Relaxed structures from a DFT study of these cases:
- (cyclopentadienyl)tris(dimethylamido)hafnium adsorbed on a full inhibitor layer of methanethiol (bound by MeSH → CH3S* + ½ H2; 8.1 per nm²) on bare W(110)
- the reaction HfCp(NMe2)3 → C11H22HfN3* + H* (by C-H scission; HfCp(NMe2)3 = (cyclopentadienyl)tris(dimethylamido)hafnium) at a full inhibitor layer of methanethiol (bound by MeSH → CH3S* + ½ H2; 8.1 per nm²) on bare W(110)
- the reaction HfCp(NMe2)3 → Hf(C5H5)(NMe2)2* + NMe2* (HfCp(NMe2)3 = (cyclopentadienyl)tris(dimethylamido)hafnium) at a full inhibitor layer of methanethiol (bound by MeSH → CH3S* + ½ H2; 8.1 per nm²) on bare W(110)
- the reaction [CH3S]* + HfCp(NMe2)3 → NMe2* + [CH3S]Hf(C5H5)(NMe2)2 (HfCp(NMe2)3 = (cyclopentadienyl)tris(dimethylamido)hafnium) at a full inhibitor layer of methanethiol (bound by MeSH → CH3S* + ½ H2; 8.1 per nm²) on bare W(110)
- (cyclopentadienyl)tris(dimethylamido)hafnium adsorbed on a full inhibitor layer of methanethiol (bound by MeSH → CH3S* + ½ H2; 8.1 per nm²), less one molecule per cell, on bare W(110)
- the reaction HfCp(NMe2)3 → C11H22HfN3* + H* (by C-H scission; HfCp(NMe2)3 = (cyclopentadienyl)tris(dimethylamido)hafnium) at a full inhibitor layer of methanethiol (bound by MeSH → CH3S* + ½ H2; 8.1 per nm²), less one molecule per cell, on bare W(110)
- the reaction HfCp(NMe2)3 → Hf(C5H5)(NMe2)2* + NMe2* (HfCp(NMe2)3 = (cyclopentadienyl)tris(dimethylamido)hafnium) at a full inhibitor layer of methanethiol (bound by MeSH → CH3S* + ½ H2; 8.1 per nm²), less one molecule per cell, on bare W(110)
- the reaction [CH3S]* + HfCp(NMe2)3 → NMe2* + [CH3S]Hf(C5H5)(NMe2)2 (HfCp(NMe2)3 = (cyclopentadienyl)tris(dimethylamido)hafnium) at a full inhibitor layer of methanethiol (bound by MeSH → CH3S* + ½ H2; 8.1 per nm²), less one molecule per cell, on bare W(110)

They can include metastable forms and reference structures, such as a clean host or a free molecule. Learned potentials proposed many of the starting structures, and made any amorphous part.

A slab (C23H59HfN3S12W84, net moment 0.7 μB), relaxed in r2SCAN+rVV10 with the first 42 atoms held:
182
Lattice="12.9382 0 0 -5.9863 11.47 0 0 0 30" pbc="T T F"
W 3.862 0.273 6
W 11.586 0.819 6
W 6.373 1.365 6
W 1.159 1.912 6
W 8.883 2.458 6
W 3.669 3.004 6
W -1.545 3.55 6
W 6.179 4.096 6
W 0.965 4.643 6
W 8.69 5.189 6
W 3.476 5.735 6
W -1.738 6.281 6
W 5.986 6.827 6
W 0.772 7.374 6
W 8.497 7.92 6
W 3.283 8.466 6
W -1.931 9.012 6
W 5.793 9.558 6
W 0.579 10.104 6
W -4.635 10.651 6
W 3.09 11.197 6
W 0 0 8.235
W 7.724 0.546 8.235
W 2.51 1.092 8.235
W 10.235 1.639 8.235
W 5.021 2.185 8.235
W -0.193 2.731 8.235
W 7.531 3.277 8.235
W 2.317 3.823 8.235
W 10.042 4.37 8.235
W 4.828 4.916 8.235
W -0.386 5.462 8.235
W 7.338 6.008 8.235
W 2.124 6.554 8.235
W -3.09 7.101 8.235
W 4.635 7.647 8.235
W -0.579 8.193 8.235
W 7.145 8.739 8.235
W 1.931 9.285 8.235
W -3.283 9.832 8.235
W 4.441 10.378 8.235
W -0.772 10.924 8.235
W 11.612 0.819 10.433
W 8.931 2.446 10.41
W 0.977 4.643 10.416
W 3.445 5.744 10.434
W 8.456 7.931 10.427
W 5.785 9.581 10.422
W -4.633 10.639 10.423
W 3.897 0.291 10.514
W 6.393 1.365 10.494
W 1.166 1.914 10.487
W 3.695 3.009 10.496
W -1.516 3.566 10.504
W 6.175 4.076 10.494
W 8.698 5.193 10.512
W -1.745 6.301 10.478
W 5.968 6.819 10.479
W 0.745 7.399 10.503
W 3.274 8.488 10.462
W -1.941 9.011 10.505
W 0.56 10.089 10.509
W 3.087 11.178 10.454
W 7.71 0.522 12.61
W 2.48 1.046 12.578
W 10.211 1.635 12.572
W 2.174 6.602 12.608
W 4.652 7.754 12.611
W 7.118 8.756 12.63
W 7.824 3.222 12.654
W 2.279 3.793 12.7
W 10.18 4.491 12.698
W 4.616 5.074 12.689
W -0.134 5.337 12.692
W 7.24 5.931 12.669
W -3.308 7.237 12.692
W -0.624 8.11 12.747
W -3.311 9.869 12.658
W 4.42 10.434 12.658
W 6.909 11.454 12.67
W -0.183 2.611 12.764
W 1.921 9.288 12.802
W -0.847 10.914 12.788
W 5.187 2.271 12.877
H -5.143 10.11 13.725
S 6.268 4.159 14.15
S -1.771 6.254 14.163
S 3.341 2.403 14.361
S 9.444 2.957 14.425
S 6.269 0.789 14.499
S 0.668 4.06 14.546
S 3.742 6.436 14.465
S 7.899 7.424 14.452
S 3.577 9.625 14.748
S 12.246 0.945 14.76
S 0.447 8.941 14.761
S -2.501 10.684 14.771
H 8.847 0.353 15.463
H 1.04 6.702 15.589
H 1.561 0.926 15.725
H -2.469 8.439 15.705
C 6.578 4.148 15.945
C 0.584 0.574 16.042
C -2.027 6.062 15.959
C 1.009 7.709 16.005
C 3.218 10.934 15.974
H 7.42 4.812 16.118
C -2.332 9.433 16.11
H -5.36 10.955 16.113
C 3.521 2.779 16.153
H 6.835 3.129 16.219
H -1.841 5.023 16.198
H -3.065 6.322 16.154
C 7.502 7.7 16.231
C 6.037 0.45 16.297
C 9.529 2.835 16.26
H 3.221 3.814 16.303
C 4.126 6.629 16.26
H 2.004 8.016 16.319
H 6.471 8.047 16.261
H 4.56 2.632 16.425
C 0.345 3.867 16.365
H 5.15 6.309 16.423
H 4.979 0.549 16.529
H 10.512 2.428 16.492
H -0.654 3.46 16.501
H 5.696 4.479 16.482
H -1.355 6.715 16.506
H 4.036 7.69 16.495
H 0.376 10.894 16.456
H 4.146 11.14 16.508
H 8.771 2.132 16.6
H 8.162 8.486 16.591
H -1.365 9.521 16.603
H 2.895 2.096 16.727
H 9.379 3.809 16.721
H 2.475 10.553 16.676
H 1.069 3.161 16.757
H 0.456 4.838 16.849
H 3.428 6.034 16.85
H 7.633 6.797 16.83
H -3.122 9.672 16.822
H 6.647 1.14 16.88
H 0.334 7.77 16.862
H 0.278 0.982 17.008
H 6.275 9.967 17.804
H -3.743 11.445 18.153
H 2.913 9.048 18.36
H 10.869 1.259 18.463
H 5.806 8.378 18.631
C 5.735 9.47 18.612
H -4.541 10.008 18.828
H 1.61 2.154 18.886
H 11.063 2.907 19.09
N 4.588 10.073 19.094
C -4.206 11.021 19.062
H 9.481 2.1 19.158
C 10.566 1.937 19.267
C 3.434 9.241 19.309
N 0.68 0.365 19.52
H 3.703 8.256 19.725
C 1.156 1.705 19.787
H -3.399 10.946 19.814
H 2.731 9.725 19.99
H 0.34 2.351 20.115
Hf 5.912 11.068 20.419
N 10.9 1.388 20.564
H 1.94 1.725 20.566
H 7.129 8.304 21.325
H 10.943 3.26 21.54
C 10.462 2.271 21.614
H 9.375 2.446 21.572
C 6.692 9.154 21.826
H 4.526 8.625 21.916
C 5.317 9.326 22.133
H -4.492 10.48 22.183
C 7.387 10.298 22.283
H 10.697 1.863 22.597
C 5.165 10.577 22.77
C 6.444 11.183 22.855
H 4.235 11.005 23.11
H -0.288 0.682 23.277

A slab (C22H56HfN3S11W84), relaxed in r2SCAN+rVV10 with the first 42 atoms held:
177
Lattice="12.9382 0 0 -5.9863 11.47 0 0 0 30" pbc="T T F"
W 3.862 0.273 6
W 11.586 0.819 6
W 6.373 1.365 6
W 1.159 1.912 6
W 8.883 2.458 6
W 3.669 3.004 6
W -1.545 3.55 6
W 6.179 4.096 6
W 0.965 4.643 6
W 8.69 5.189 6
W 3.476 5.735 6
W -1.738 6.281 6
W 5.986 6.827 6
W 0.772 7.374 6
W 8.497 7.92 6
W 3.283 8.466 6
W -1.931 9.012 6
W 5.793 9.558 6
W 0.579 10.104 6
W -4.635 10.651 6
W 3.09 11.197 6
W 0 0 8.235
W 7.724 0.546 8.235
W 2.51 1.092 8.235
W 10.235 1.639 8.235
W 5.021 2.185 8.235
W -0.193 2.731 8.235
W 7.531 3.277 8.235
W 2.317 3.823 8.235
W 10.042 4.37 8.235
W 4.828 4.916 8.235
W -0.386 5.462 8.235
W 7.338 6.008 8.235
W 2.124 6.554 8.235
W -3.09 7.101 8.235
W 4.635 7.647 8.235
W -0.579 8.193 8.235
W 7.145 8.739 8.235
W 1.931 9.285 8.235
W -3.283 9.832 8.235
W 4.441 10.378 8.235
W -0.772 10.924 8.235
W 8.91 2.462 10.434
W 6.174 4.101 10.444
W 3.451 5.738 10.443
W 8.458 7.919 10.428
W -1.927 8.999 10.443
W -4.605 10.634 10.422
W 3.878 0.288 10.491
W 11.595 0.813 10.474
W 6.376 1.368 10.479
W 1.165 1.917 10.487
W 3.678 3.011 10.46
W -1.554 3.527 10.515
W 0.966 4.618 10.451
W 8.687 5.2 10.474
W -1.741 6.27 10.457
W 5.967 6.824 10.505
W 0.758 7.401 10.468
W 3.281 8.495 10.495
W 5.782 9.575 10.453
W 0.573 10.095 10.504
W 3.098 11.195 10.531
W 7.557 3.332 12.5
W -3.109 7.129 12.549
W -5.923 11.396 12.544
W -0.342 5.411 12.578
W 2.114 6.525 12.582
W 4.655 7.737 12.618
W -3.275 9.789 12.622
W -0.782 10.899 12.629
W 7.677 0.603 12.673
W 2.572 1.067 12.668
W 5.03 2.226 12.749
W 2.266 3.745 12.71
W 4.708 4.916 12.712
W -0.594 8.126 12.748
W 7.178 8.731 12.668
W 10.106 1.762 12.793
W -0.161 2.679 12.76
W 10.06 4.428 12.784
W 7.294 6.038 12.755
W 1.917 9.299 12.843
W 4.442 10.455 12.791
S 11.661 0.677 14.313
S 6.359 4.261 14.323
S -1.76 6.361 14.33
S 3.675 6.325 14.359
S 6.019 0.853 14.472
S 7.695 7.588 14.746
S -2.972 11.06 14.661
S 9.442 3.12 14.778
S 1.022 3.708 14.795
S 0.323 9.038 14.776
S 3.445 9.555 14.826
H -5.159 10.389 15.498
H 8.801 0.323 15.632
H 0.88 6.78 15.568
H 1.565 1.506 15.664
H 5.442 7.982 15.67
H -1.274 3.318 15.84
C -4.172 10.499 15.942
C 1.707 2.519 16.026
C 0.887 7.783 15.999
C 2.791 10.78 16.038
C 11.702 0.421 16.131
H 2.778 2.709 16.113
C 6.398 3.913 16.129
C -2.084 6.769 16.112
C 6.42 7.74 16.078
C 10.626 3.392 16.163
C 3.632 5.969 16.152
H -1.972 7.85 16.192
H 1.762 10.498 16.25
C 5.628 0.583 16.262
H 7.172 3.158 16.255
H 2.787 5.301 16.32
H -3.117 6.484 16.301
H 1.9 8.063 16.282
H -3.828 9.526 16.291
H 5.786 10.815 16.283
H 5.421 3.542 16.432
H 4.564 5.5 16.44
H -0.496 10.987 16.434
H -0.361 0.935 16.518
H 4.707 1.128 16.459
H 10.434 4.388 16.548
H 10.79 0.811 16.563
H 6.672 4.821 16.661
H 6.383 6.831 16.677
H 3.508 6.911 16.678
H 6.764 8.557 16.718
H 6.457 0.979 16.846
H -1.382 6.238 16.751
H -4.174 11.213 16.768
H 0.236 7.842 16.87
H 3.385 10.697 16.949
H 1.223 2.676 16.994
H 10.398 2.68 16.955
H 0.934 5.32 17.645
H 3.068 1.315 18.195
H -0.577 3.191 18.232
C 0.365 5.182 18.554
H 0.722 0.77 18.688
C -0.438 4.058 18.859
H 2.86 6.464 18.863
H 4.537 5.916 18.969
C 3.191 1.662 19.233
H 3.927 2.469 19.232
C 0.274 6.087 19.642
C 3.635 6.146 19.558
C 0.93 1.079 19.726
H 0.775 7.04 19.718
H 3.603 0.818 19.806
N 1.935 2.118 19.789
C -1.012 4.262 20.135
H -0.014 1.411 20.17
H 3.891 7.001 20.205
H 1.245 0.177 20.272
N 3.209 5.003 20.33
Hf 1.459 3.965 20.506
H 5.18 4.291 20.631
C -0.574 5.52 20.616
H -1.669 3.581 20.657
C 4.286 4.571 21.21
H -0.837 5.959 21.567
H 3.986 3.706 21.805
H 4.585 5.371 21.904
H 1.527 1.488 22.449
N 1.345 3.575 22.512
H 1.22 5.623 22.978
C 1.359 2.288 23.171
C 1.159 4.647 23.466
H 0.414 2.083 23.698
H 2.16 2.234 23.926
H 0.186 4.587 23.981
H 1.938 4.626 24.244

A slab (C22H56HfN3S11W84), relaxed in r2SCAN+rVV10 with the first 42 atoms held:
177
Lattice="12.9382 0 0 -5.9863 11.47 0 0 0 30" pbc="T T F"
W 3.862 0.273 6
W 11.586 0.819 6
W 6.373 1.365 6
W 1.159 1.912 6
W 8.883 2.458 6
W 3.669 3.004 6
W -1.545 3.55 6
W 6.179 4.096 6
W 0.965 4.643 6
W 8.69 5.189 6
W 3.476 5.735 6
W -1.738 6.281 6
W 5.986 6.827 6
W 0.772 7.374 6
W 8.497 7.92 6
W 3.283 8.466 6
W -1.931 9.012 6
W 5.793 9.558 6
W 0.579 10.104 6
W -4.635 10.651 6
W 3.09 11.197 6
W 0 0 8.235
W 7.724 0.546 8.235
W 2.51 1.092 8.235
W 10.235 1.639 8.235
W 5.021 2.185 8.235
W -0.193 2.731 8.235
W 7.531 3.277 8.235
W 2.317 3.823 8.235
W 10.042 4.37 8.235
W 4.828 4.916 8.235
W -0.386 5.462 8.235
W 7.338 6.008 8.235
W 2.124 6.554 8.235
W -3.09 7.101 8.235
W 4.635 7.647 8.235
W -0.579 8.193 8.235
W 7.145 8.739 8.235
W 1.931 9.285 8.235
W -3.283 9.832 8.235
W 4.441 10.378 8.235
W -0.772 10.924 8.235
W 8.908 2.463 10.436
W 6.175 4.102 10.445
W 3.452 5.737 10.446
W 8.458 7.919 10.426
W -1.926 8.999 10.441
W -4.606 10.634 10.42
W 3.877 0.286 10.488
W 11.594 0.815 10.475
W 6.377 1.367 10.479
W 1.164 1.917 10.486
W 3.678 3.011 10.458
W -1.556 3.528 10.515
W 0.967 4.618 10.452
W 8.687 5.2 10.474
W -1.741 6.269 10.456
W 5.967 6.823 10.507
W 0.76 7.4 10.468
W 3.282 8.495 10.495
W 5.78 9.575 10.452
W 0.572 10.094 10.504
W 3.097 11.196 10.532
W 7.55 3.34 12.507
W -3.107 7.129 12.546
W -5.924 11.397 12.542
W -0.34 5.411 12.579
W 2.121 6.523 12.586
W 4.657 7.737 12.617
W -3.275 9.786 12.616
W -0.784 10.897 12.632
W 7.677 0.608 12.674
W 2.572 1.066 12.665
W 5.021 2.216 12.734
W 2.271 3.743 12.712
W 4.717 4.906 12.722
W -0.59 8.124 12.745
W 7.176 8.735 12.664
W 10.106 1.763 12.796
W -0.164 2.679 12.756
W 10.062 4.427 12.786
W 7.304 6.05 12.758
W 1.918 9.299 12.841
W 4.442 10.457 12.793
S 11.656 0.669 14.314
S 6.393 4.307 14.332
S -1.755 6.373 14.33
S 3.682 6.325 14.367
S 6.021 0.872 14.47
S -2.95 11.054 14.647
S 7.702 7.614 14.746
S 9.473 3.124 14.799
S 1.023 3.679 14.793
S 0.321 9.043 14.769
S 3.439 9.554 14.824
H 8.781 0.315 15.632
H 1.468 1.436 15.568
H 0.847 6.788 15.578
H -5.128 10.429 15.556
H 5.468 8.105 15.662
H -1.222 3.278 15.836
C 1.63 2.42 15.992
C 0.883 7.795 15.997
C -4.122 10.51 15.965
C 2.779 10.772 16.038
C 11.664 0.422 16.133
H 2.702 2.568 16.13
C 6.401 3.922 16.129
C -2.085 6.821 16.1
C 6.415 7.753 16.067
H -2 7.906 16.149
C 10.687 3.409 16.164
C 3.594 5.97 16.166
H 1.752 10.483 16.249
C 5.632 0.589 16.258
H 7.211 3.205 16.263
H 2.667 5.419 16.321
H -3.11 6.516 16.303
H 1.907 8.052 16.258
H -3.792 9.526 16.297
H 5.748 10.818 16.295
H 5.437 3.488 16.389
H 4.455 5.375 16.448
H -0.461 10.989 16.428
H 10.741 0.814 16.538
H -0.415 0.944 16.543
H 4.695 1.105 16.455
H 10.54 4.433 16.492
H 6.285 6.8 16.577
H 6.604 4.827 16.697
H 3.59 6.918 16.699
H 6.448 1.008 16.846
H -1.366 6.332 16.752
H 6.807 8.481 16.782
H -4.073 11.223 16.789
H 1.103 2.534 16.945
H 0.253 7.877 16.881
H 3.372 10.691 16.949
H 10.444 2.742 16.992
H 0.589 4.733 17.368
H 3.108 3.887 18.099
C 0.43 5.143 18.357
H 0.453 0.247 18.504
H 4.174 2.555 18.557
H -1.655 4.5 18.81
H 2.353 6.171 18.812
C 3.733 3.503 18.906
H 11.235 1.297 19.033
H 4.567 4.208 19.056
C -0.765 5.03 19.116
C 1.347 5.913 19.108
H 1.941 0.926 19.197
C 0.892 0.707 19.402
N 0.185 1.908 19.789
C 11.712 1.636 19.967
N 2.966 3.31 20.116
H -5.135 11.411 20.195
H 11.177 2.526 20.311
C -0.58 5.726 20.331
C 0.728 6.268 20.328
Hf 0.979 3.707 20.355
H 11.546 0.847 20.717
H 4.232 1.799 20.881
H -1.303 5.812 21.129
H 1.182 6.849 21.116
C 3.809 2.774 21.168
H 4.656 3.442 21.385
H 3.243 2.64 22.09
H 0.792 1.52 22.295
N 0.672 3.626 22.378
H 0.478 5.648 22.931
C 0.641 2.321 23.021
C 0.46 4.654 23.374
H -0.322 2.146 23.524
H 1.425 2.235 23.789
H -0.507 4.526 23.885
H 1.237 4.622 24.152

A slab (C11H33S11W84), relaxed in r2SCAN+rVV10 with the first 42 atoms held:
139
Lattice="12.9382 0 0 -5.9863 11.47 0 0 0 25" pbc="T T F"
W 3.862 0.273 6
W 11.586 0.819 6
W 6.373 1.365 6
W 1.159 1.912 6
W 8.883 2.458 6
W 3.669 3.004 6
W -1.545 3.55 6
W 6.179 4.096 6
W 0.965 4.643 6
W 8.69 5.189 6
W 3.476 5.735 6
W -1.738 6.281 6
W 5.986 6.827 6
W 0.772 7.374 6
W 8.497 7.92 6
W 3.283 8.466 6
W -1.931 9.012 6
W 5.793 9.558 6
W 0.579 10.104 6
W -4.635 10.651 6
W 3.09 11.197 6
W 0 0 8.235
W 7.724 0.546 8.235
W 2.51 1.092 8.235
W 10.235 1.639 8.235
W 5.021 2.185 8.235
W -0.193 2.731 8.235
W 7.531 3.277 8.235
W 2.317 3.823 8.235
W 10.042 4.37 8.235
W 4.828 4.916 8.235
W -0.386 5.462 8.235
W 7.338 6.008 8.235
W 2.124 6.554 8.235
W -3.09 7.101 8.235
W 4.635 7.647 8.235
W -0.579 8.193 8.235
W 7.145 8.739 8.235
W 1.931 9.285 8.235
W -3.283 9.832 8.235
W 4.441 10.378 8.235
W -0.772 10.924 8.235
W 8.909 2.462 10.435
W 6.175 4.101 10.446
W 3.453 5.737 10.446
W 8.458 7.92 10.427
W -1.928 9 10.444
W -4.606 10.635 10.422
W 3.877 0.286 10.489
W 11.594 0.813 10.473
W 6.378 1.366 10.478
W 1.164 1.916 10.484
W 3.678 3.01 10.458
W -1.555 3.527 10.514
W 0.968 4.618 10.451
W 8.688 5.199 10.474
W -1.74 6.269 10.456
W 5.967 6.824 10.506
W 0.759 7.4 10.467
W 3.282 8.495 10.495
W 5.78 9.574 10.453
W 0.572 10.094 10.504
W 3.097 11.195 10.531
W 7.551 3.336 12.506
W -3.108 7.13 12.549
W -5.927 11.399 12.542
W -0.343 5.414 12.576
W 2.12 6.528 12.583
W 4.655 7.73 12.62
W -3.278 9.79 12.621
W -0.786 10.901 12.633
W 7.677 0.606 12.674
W 2.568 1.069 12.666
W 5.021 2.213 12.734
W 2.272 3.745 12.71
W 4.72 4.908 12.719
W -0.593 8.126 12.744
W 7.176 8.735 12.667
W 10.11 1.76 12.795
W -0.165 2.681 12.753
W 10.06 4.425 12.783
W 7.305 6.051 12.76
W 1.917 9.297 12.839
W 4.44 10.453 12.789
S 11.658 0.663 14.319
S 6.398 4.307 14.33
S -1.757 6.367 14.328
S 3.674 6.311 14.374
S 6.022 0.874 14.473
S 7.7 7.612 14.749
S -2.962 11.068 14.655
S 9.473 3.118 14.794
S 1.004 3.72 14.775
S 0.32 9.04 14.77
S 3.439 9.552 14.821
H -5.139 10.425 15.544
H 8.786 0.316 15.627
H 1.503 1.511 15.644
H 0.85 6.78 15.567
H 5.462 8.089 15.663
H -1.227 3.265 15.833
C 1.618 2.518 16.03
C 0.895 7.785 15.987
C -4.14 10.521 15.964
C 2.779 10.773 16.032
C 11.678 0.385 16.134
C 6.423 3.92 16.126
C -2.068 6.776 16.114
C 6.41 7.742 16.068
H 2.678 2.716 16.196
H 7.23 3.199 16.248
C 10.681 3.38 16.166
C 3.587 5.948 16.175
H -1.968 7.858 16.191
H 1.922 8.042 16.233
H 1.751 10.487 16.239
C 5.632 0.581 16.26
H 2.664 5.393 16.337
H -3.094 6.477 16.318
H -3.803 9.541 16.301
H 5.744 10.776 16.271
H 5.46 3.491 16.396
H -0.467 10.981 16.422
H -0.386 0.881 16.543
H 4.697 1.101 16.461
H 10.525 4.392 16.523
H 4.452 5.358 16.45
H 10.766 0.784 16.555
H 6.285 6.788 16.577
H 6.638 4.824 16.691
H -1.347 6.258 16.741
H 3.583 6.894 16.712
H 6.451 0.992 16.849
H 6.797 8.47 16.786
H -4.112 11.234 16.79
H 0.275 7.872 16.879
H 3.369 10.69 16.946
H 1.057 2.658 16.958
H 10.442 2.691 16.975

A slab (C11H33S11W84), relaxed in r2SCAN+rVV10 with the first 42 atoms held:
139
Lattice="12.9382 0 0 -5.9863 11.47 0 0 0 25" pbc="T T F"
W 3.862 0.273 6
W 11.586 0.819 6
W 6.373 1.365 6
W 1.159 1.912 6
W 8.883 2.458 6
W 3.669 3.004 6
W -1.545 3.55 6
W 6.179 4.096 6
W 0.965 4.643 6
W 8.69 5.189 6
W 3.476 5.735 6
W -1.738 6.281 6
W 5.986 6.827 6
W 0.772 7.374 6
W 8.497 7.92 6
W 3.283 8.466 6
W -1.931 9.012 6
W 5.793 9.558 6
W 0.579 10.104 6
W -4.635 10.651 6
W 3.09 11.197 6
W 0 0 8.235
W 7.724 0.546 8.235
W 2.51 1.092 8.235
W 10.235 1.639 8.235
W 5.021 2.185 8.235
W -0.193 2.731 8.235
W 7.531 3.277 8.235
W 2.317 3.823 8.235
W 10.042 4.37 8.235
W 4.828 4.916 8.235
W -0.386 5.462 8.235
W 7.338 6.008 8.235
W 2.124 6.554 8.235
W -3.09 7.101 8.235
W 4.635 7.647 8.235
W -0.579 8.193 8.235
W 7.145 8.739 8.235
W 1.931 9.285 8.235
W -3.283 9.832 8.235
W 4.441 10.378 8.235
W -0.772 10.924 8.235
W 8.873 2.476 10.448
W 6.154 4.089 10.449
W 0.992 4.62 10.442
W 8.472 7.943 10.419
W 5.775 9.584 10.432
W -4.615 10.639 10.419
W 3.873 0.281 10.479
W 11.584 0.82 10.46
W 6.377 1.365 10.479
W 1.167 1.915 10.463
W 3.697 3.004 10.465
W -1.536 3.55 10.538
W 8.696 5.214 10.486
W 3.474 5.734 10.459
W -1.73 6.28 10.481
W 5.963 6.823 10.464
W 0.764 7.373 10.515
W 3.283 8.496 10.487
W -1.94 8.971 10.472
W 0.578 10.081 10.484
W 3.095 11.195 10.515
W -5.933 11.407 12.538
W 7.67 0.551 12.65
W 7.563 3.35 12.598
W 2.331 3.718 12.607
W 7.244 5.983 12.617
W 2.198 6.558 12.624
W 4.676 7.723 12.592
W 7.121 8.761 12.6
W -0.816 10.825 12.577
W 2.558 1.066 12.663
W 10.082 1.725 12.746
W -0.21 2.591 12.741
W 10.089 4.488 12.696
W -0.109 5.298 12.735
W -3.302 7.261 12.696
W -0.608 8.085 12.748
W -3.294 9.883 12.67
W 5.074 2.19 12.815
W 4.823 4.907 12.808
W 4.428 10.455 12.771
W 1.928 9.277 12.853
S -1.752 6.267 14.141
S 11.659 0.808 14.292
S 6.022 0.636 14.398
S 9.064 3.175 14.441
S 3.821 6.406 14.417
S 7.929 7.446 14.438
S 0.817 3.92 14.488
S -3.11 11.176 14.744
S 5.372 3.636 14.822
S 0.353 8.945 14.806
S 3.49 9.569 14.821
H -5.37 10.491 15.409
H 1.038 6.705 15.521
H 8.759 0.318 15.563
H 3.423 2.426 15.66
H 3.255 4.171 15.905
C -1.951 6.362 15.946
C -4.464 10.807 15.927
C 3.945 3.334 15.966
C 0.979 7.686 15.995
C 2.863 10.806 16.028
C 11.622 0.875 16.127
C 5.754 0.584 16.213
H -2.894 5.88 16.186
C 4.275 6.569 16.2
H -1.976 7.421 16.201
C 8.984 3.299 16.282
C 0.565 3.833 16.32
H 5.165 5.962 16.349
C 7.715 7.301 16.273
H 1.974 8.002 16.305
H 4.716 0.847 16.389
H 10.711 1.379 16.431
H -1.118 5.864 16.432
H 4.454 7.626 16.386
H 1.883 10.461 16.351
H 1.348 0.221 16.541
H -0.434 1.416 16.45
H -0.499 3.718 16.525
H 8.256 4.077 16.506
H 7.637 6.247 16.537
H 6.796 7.826 16.522
H -0.044 11.035 16.544
H 5.66 11.321 16.494
H -4.108 9.999 16.568
H 6.435 1.3 16.671
H 8.632 2.346 16.677
H 1.127 2.977 16.694
H 9.966 3.547 16.687
H 0.95 4.75 16.77
H 3.451 6.205 16.812
H 8.564 7.767 16.768
H 0.314 7.674 16.86
H 3.538 10.825 16.883
H 4.341 3.238 16.98
